Relaxed crystal structures

BaV8O21 (P-1), relaxed in r2SCAN:
{"group": "P-1", "cell": {"a": 7.108, "b": 7.745, "c": 14.863, "alpha": 89.04, "beta": 89.86, "gamma": 76.87}, "sites": [["Ba", "2i", 0.2364, 0.053, 0.689], ["V", "2i", 0.0445, 0.8197, 0.9249], ["V", "2i", 0.083, 0.6637, 0.5214], ["V", "2i", 0.0712, 0.6195, 0.7293], ["V", "2i", 0.1568, 0.3772, 0.9275], ["V", "2i", 0.3426, 0.625, 0.0725], ["V", "2i", 0.4306, 0.3813, 0.269], ["V", "2i", 0.4117, 0.3397, 0.4762], ["V", "2i", 0.4553, 0.1803, 0.0753], ["O", "1a", 0, 0, 0], ["O", "1d", 0.5, 0, 0], ["O", "2i", 0.0249, 0.9098, 0.8264], ["O", "2i", 0.0319, 0.8154, 0.4455], ["O", "2i", 0.0639, 0.7698, 0.6242], ["O", "2i", 0.0959, 0.6111, 0.0335], ["O", "2i", 0.1071, 0.5716, 0.8587], ["O", "2i", 0.1423, 0.4236, 0.4667], ["O", "2i", 0.1325, 0.4251, 0.6878], ["O", "2i", 0.1727, 0.3335, 0.2611], ["O", "2i", 0.1913, 0.2344, 0.0492], ["O", "2i", 0.1931, 0.2236, 0.8555], ["O", "2i", 0.303, 0.7777, 0.1427], ["O", "2i", 0.3086, 0.765, 0.9514], ["O", "2i", 0.321, 0.6861, 0.7428], ["O", "2i", 0.3526, 0.5862, 0.523], ["O", "2i", 0.3907, 0.5706, 0.3123], ["O", "2i", 0.3927, 0.4274, 0.1408], ["O", "2i", 0.4026, 0.3872, 0.9652], ["O", "2i", 0.4324, 0.191, 0.5536], ["O", "2i", 0.4489, 0.2289, 0.3752], ["O", "2i", 0.4837, 0.0892, 0.1734]]}

BaV2O6 (Pmc21), relaxed in r2SCAN:
{"group": "Pmc2_1", "cell": {"a": 5.521, "b": 5.322, "c": 10.38}, "sites": [["Ba", "2a", 0, 0.9615, 0.395], ["V", "2a", 0, 0.4837, 0.1402], ["V", "2b", 0.5, 0.5256, 0.3213], ["O", "2a", 0, 0.1742, 0.1517], ["O", "2a", 0, 0.5578, -0.0146], ["O", "2b", 0.5, 0.2251, 0.3553], ["O", "2b", 0.5, 0.6995, 0.4508], ["O", "4c", 0.2432, 0.6223, 0.2256]]}

Ba6V12O35(O2) (P1), relaxed in r2SCAN:
{"group": "P1", "cell": {"a": 8.496, "b": 12.697, "c": 7.925, "alpha": 89.96, "beta": 90.29, "gamma": 90.49}, "sites": [["Ba", "1a", 0, 0, 0], ["Ba", "1a", 0.5101, 0.4951, -0.0059], ["Ba", "1a", 0.003, 0.1759, 0.4987], ["Ba", "1a", -0.0011, 0.8488, 0.4995], ["Ba", "1a", 0.4992, 0.6801, 0.5016], ["Ba", "1a", 0.5068, 0.3468, 0.4984], ["V", "1a", 0.1849, 0.4448, 0.2605], ["V", "1a", 0.8295, 0.5903, 0.2566], ["V", "1a", 0.8331, 0.4378, 0.7357], ["V", "1a", 0.183, 0.5874, 0.7463], ["V", "1a", 0.6739, 0.9428, 0.2626], ["V", "1a", 0.3243, 0.0887, 0.254], ["V", "1a", 0.3243, 0.9409, 0.7387], ["V", "1a", 0.6796, 0.0853, 0.7408], ["V", "1a", 0.2529, 0.264, 0.9324], ["V", "1a", 0.7436, 0.763, 0.9361], ["V", "1a", 0.7543, 0.2602, 0.0634], ["V", "1a", 0.2479, 0.7655, 0.0674], ["O", "1a", 0.0413, 0.5558, 0.3258], ["O", "1a", 1.0148, 0.5203, 0.1475], ["O", "1a", 0.0087, 0.5115, 0.7596], ["O", "1a", 0.5042, 0.021, 0.2432], ["O", "1a", 0.5007, 0.0147, 0.7508], ["O", "1a", 0.0984, 0.2454, 0.8108], ["O", "1a", 0.9015, 0.7895, 0.8229], ["O", "1a", 0.9079, 0.2406, 0.1846], ["O", "1a", 0.0841, 0.7902, 0.1713], ["O", "1a", 0.5895, 0.7435, 0.8145], ["O", "1a", 0.4115, 0.2913, 0.8198], ["O", "1a", 0.3953, 0.7495, 0.1981], ["O", "1a", 0.5972, 0.2882, 0.1758], ["O", "1a", 0.1671, 0.0144, 0.7004], ["O", "1a", 0.8336, 1.0104, 0.6987], ["O", "1a", 0.8362, 0.0138, 0.2984], ["O", "1a", 0.1717, 1.011, 0.2975], ["O", "1a", 0.6769, 0.5124, 0.6981], ["O", "1a", 0.3392, 0.5151, 0.699], ["O", "1a", 0.355, 0.5067, 0.2969], ["O", "1a", 0.6934, 0.5028, 0.3003], ["O", "1a", 0.1655, 0.3574, 0.4079], ["O", "1a", 0.8113, 0.6836, 0.3982], ["O", "1a", 0.8405, 0.3546, 0.5794], ["O", "1a", 0.1683, 0.6752, 0.5968], ["O", "1a", 0.6604, 0.8618, 0.4212], ["O", "1a", 0.3288, 0.1776, 0.4035], ["O", "1a", 0.3292, 0.855, 0.5862], ["O", "1a", 0.6747, 0.1742, 0.5917], ["O", "1a", 0.2327, 0.3761, 0.0663], ["O", "1a", 0.7604, 0.6439, 0.0586], ["O", "1a", 0.7808, 0.3732, 0.9292], ["O", "1a", 0.2367, 0.6467, 0.9433], ["O", "1a", 0.7187, 0.877, 0.0682], ["O", "1a", 0.2731, 0.1439, 0.0533], ["O", "1a", 0.2774, 0.8802, 0.9369], ["O", "1a", 0.7295, 0.141, 0.9421]]}

V2O5 (P-3m1), relaxed in r2SCAN:
{"group": "P-3m1", "cell": {"a": 5.84, "c": 4.55}, "sites": [["V", "2d", "1/3", "2/3", 0.1121], ["O", "2d", "1/3", "2/3", 0.4595], ["O", "3e", 0.5, 0, 0]]}

V2O5 (P-3m1), no spin, relaxed in r2SCAN:
{"group": "P-3m1", "cell": {"a": 5.84, "c": 4.55}, "sites": [["V", "2d", "1/3", "2/3", 0.1121], ["O", "2d", "1/3", "2/3", 0.4596], ["O", "3e", 0.5, 0, 0]]}

Ba3V6O17(O2) (P1), relaxed in r2SCAN:
{"group": "P1", "cell": {"a": 8.482, "b": 12.736, "c": 7.962, "alpha": 89.7, "beta": 89.87, "gamma": 90.33}, "sites": [["Ba", "1a", 0, 0, 0], ["Ba", "1a", 0.5086, 0.51, 0.9975], ["Ba", "1a", -0.0054, 0.1638, 0.4867], ["Ba", "1a", 0.9996, 0.8381, 0.5009], ["Ba", "1a", 0.4998, 0.6666, 0.5047], ["Ba", "1a", 0.5088, 0.3344, 0.5012], ["V", "1a", 0.1926, 0.4321, 0.2683], ["V", "1a", 0.8344, 0.578, 0.2626], ["V", "1a", 0.8266, 0.425, 0.742], ["V", "1a", 0.1741, 0.5769, 0.7458], ["V", "1a", 0.6729, 0.9296, 0.2603], ["V", "1a", 0.324, 0.0778, 0.2591], ["V", "1a", 0.3238, 0.9261, 0.7414], ["V", "1a", 0.6764, 0.0733, 0.7403], ["V", "1a", 0.2531, 0.2571, 0.9366], ["V", "1a", 0.7481, 0.7522, 0.9388], ["V", "1a", 0.7586, 0.247, 0.0635], ["V", "1a", 0.2493, 0.7533, 0.0689], ["O", "1a", 0.0437, 0.5409, 0.3265], ["O", "1a", 0.0197, 0.5002, 0.1517], ["O", "1a", 0.0795, 0.3031, 0.8225], ["O", "1a", 0.0935, 0.1896, 0.8115], ["O", "1a", -0.0056, 0.5072, 0.7606], ["O", "1a", 0.4993, 0.0039, 0.246], ["O", "1a", 0.497, 0.0031, 0.7505], ["O", "1a", 0.9031, 0.777, 0.8207], ["O", "1a", 0.9258, 0.2234, 0.1619], ["O", "1a", 0.0901, 0.777, 0.181], ["O", "1a", 0.5921, 0.7232, 0.8244], ["O", "1a", 0.4084, 0.2741, 0.8215], ["O", "1a", 0.4017, 0.7273, 0.1894], ["O", "1a", 0.6158, 0.2638, 0.1989], ["O", "1a", 0.1639, -0.0045, 0.6984], ["O", "1a", 0.8304, -0.0021, 0.6997], ["O", "1a", 0.8317, 0.0031, 0.2977], ["O", "1a", 0.1666, 0.0028, 0.2982], ["O", "1a", 0.67, 0.4987, 0.6998], ["O", "1a", 0.3299, 0.5019, 0.7079], ["O", "1a", 0.3584, 0.4969, 0.3108], ["O", "1a", 0.6941, 0.4921, 0.2992], ["O", "1a", 0.1687, 0.3437, 0.4131], ["O", "1a", 0.8154, 0.6678, 0.4077], ["O", "1a", 0.8349, 0.3421, 0.5863], ["O", "1a", 0.1672, 0.6618, 0.5917], ["O", "1a", 0.663, 0.8456, 0.415], ["O", "1a", 0.3305, 0.1633, 0.4115], ["O", "1a", 0.3338, 0.8384, 0.5933], ["O", "1a", 0.6726, 0.1609, 0.5895], ["O", "1a", 0.2584, 0.3645, 0.0796], ["O", "1a", 0.7731, 0.6371, 0.0673], ["O", "1a", 0.7641, 0.365, 0.937], ["O", "1a", 0.2278, 0.6394, 0.9391], ["O", "1a", 0.7201, 0.8682, 0.0636], ["O", "1a", 0.2783, 0.1387, 0.0635], ["O", "1a", 0.2795, 0.8697, 0.9433], ["O", "1a", 0.7239, 0.1315, 0.9383]]}

Ba3V6O17(O2) (P1), relaxed in r2SCAN0:
{"group": "P1", "cell": {"a": 8.428, "b": 12.66, "c": 7.935, "alpha": 89.79, "beta": 89.54, "gamma": 90.34}, "sites": [["Ba", "1a", 0, 0, 0], ["Ba", "1a", 0.4918, 0.5171, 0.9973], ["Ba", "1a", 0.9942, 0.1606, 0.4886], ["Ba", "1a", 0.9988, 0.8351, 0.4997], ["Ba", "1a", 0.4955, 0.6622, 0.5018], ["Ba", "1a", 0.5054, 0.3304, 0.5022], ["V", "1a", 0.1753, 0.42, 0.2687], ["V", "1a", 0.8194, 0.5648, 0.2594], ["V", "1a", 0.8186, 0.4223, 0.749], ["V", "1a", 0.1649, 0.5751, 0.7413], ["V", "1a", 0.6733, 0.9207, 0.2554], ["V", "1a", 0.3262, 0.0696, 0.2624], ["V", "1a", 0.3238, 0.9237, 0.74], ["V", "1a", 0.6756, 0.0707, 0.7433], ["V", "1a", 0.2567, 0.253, 0.9416], ["V", "1a", 0.7504, 0.7462, 0.9352], ["V", "1a", 0.762, 0.244, 0.0674], ["V", "1a", 0.2474, 0.75, 0.0652], ["O", "1a", 0.9601, 0.453, 0.3247], ["O", "1a", 0.992, 0.4879, 0.1509], ["O", "1a", 0.0813, 0.2986, 0.834], ["O", "1a", 0.0999, 0.1875, 0.8139], ["O", "1a", 0.9848, 0.5063, 0.7584], ["O", "1a", 0.4935, -0.0118, 0.2431], ["O", "1a", 0.4961, 0.0007, 0.7553], ["O", "1a", 0.9046, 0.7691, 0.8172], ["O", "1a", 0.9311, 0.22, 0.1588], ["O", "1a", 0.0947, 0.7747, 0.1834], ["O", "1a", 0.5949, 0.7184, 0.8223], ["O", "1a", 0.4088, 0.2702, 0.8251], ["O", "1a", 0.4021, 0.7205, 0.1769], ["O", "1a", 0.6248, 0.2567, 0.2081], ["O", "1a", 0.1648, 0.9922, 0.6976], ["O", "1a", 0.8283, 0.9957, 0.7013], ["O", "1a", 0.8248, -0.0018, 0.2957], ["O", "1a", 0.1632, 0.0004, 0.2986], ["O", "1a", 0.6607, 0.4921, 0.7033], ["O", "1a", 0.3189, 0.4997, 0.7064], ["O", "1a", 0.306, 0.5084, 0.3147], ["O", "1a", 0.6489, 0.5054, 0.2972], ["O", "1a", 0.1895, 0.3287, 0.4107], ["O", "1a", 0.8411, 0.6515, 0.4029], ["O", "1a", 0.8316, 0.3372, 0.5991], ["O", "1a", 0.1636, 0.6593, 0.5887], ["O", "1a", 0.671, 0.8327, 0.4033], ["O", "1a", 0.3425, 0.1488, 0.4187], ["O", "1a", 0.3369, 0.8373, 0.5922], ["O", "1a", 0.671, 0.1571, 0.5939], ["O", "1a", 0.2618, 0.3639, 0.0813], ["O", "1a", 0.7731, 0.6336, 0.0662], ["O", "1a", 0.76, 0.363, 0.945], ["O", "1a", 0.2167, 0.6372, 0.9352], ["O", "1a", 0.7249, 0.864, 0.0576], ["O", "1a", 0.2833, 0.138, 0.0723], ["O", "1a", 0.2767, 0.8659, 0.9394], ["O", "1a", 0.7256, 0.1302, 0.939]]}

Ba3V6O17(O2) (P1), relaxed in r2SCAN:
{"group": "P1", "cell": {"a": 7.606, "b": 7.658, "c": 8.009, "alpha": 89.13, "beta": 90.19, "gamma": 112.8}, "sites": [["Ba", "1a", 0, 0, 0], ["Ba", "1a", 0.8368, 0.1491, 0.4862], ["Ba", "1a", 0.1729, 0.8314, 0.4998], ["V", "1a", 0.0048, 0.5026, 0.936], ["V", "1a", 0.517, -0.0027, 0.063], ["V", "1a", 0.7587, 0.5987, 0.2646], ["V", "1a", 0.2585, 0.3918, 0.2577], ["V", "1a", 0.4055, 0.2389, 0.7391], ["V", "1a", 0.6026, 0.7371, 0.7429], ["O", "1a", 0.7848, 0.3757, 0.8219], ["O", "1a", 0.9175, 0.2821, 0.8063], ["O", "1a", 0.5102, 0.4847, 0.238], ["O", "1a", 0.4852, 0.4882, 0.753], ["O", "1a", 0.1444, 0.6795, 0.8251], ["O", "1a", 0.7138, 0.1382, 0.1573], ["O", "1a", 0.3556, 0.8746, 0.2], ["O", "1a", 0.1739, 0.1477, 0.6976], ["O", "1a", 0.8345, 0.8129, 0.7055], ["O", "1a", 0.8298, 0.827, 0.3079], ["O", "1a", 0.1696, 0.1593, 0.2965], ["O", "1a", 0.8362, 0.5025, 0.4158], ["O", "1a", 0.186, 0.486, 0.4103], ["O", "1a", 0.5005, 0.1667, 0.5857], ["O", "1a", 0.5153, 0.8242, 0.5912], ["O", "1a", 0.8919, 0.6088, 0.0769], ["O", "1a", 0.1475, 0.412, 0.0654], ["O", "1a", 0.407, 0.1236, 0.9377], ["O", "1a", 0.5929, 0.8449, 0.9389]]}
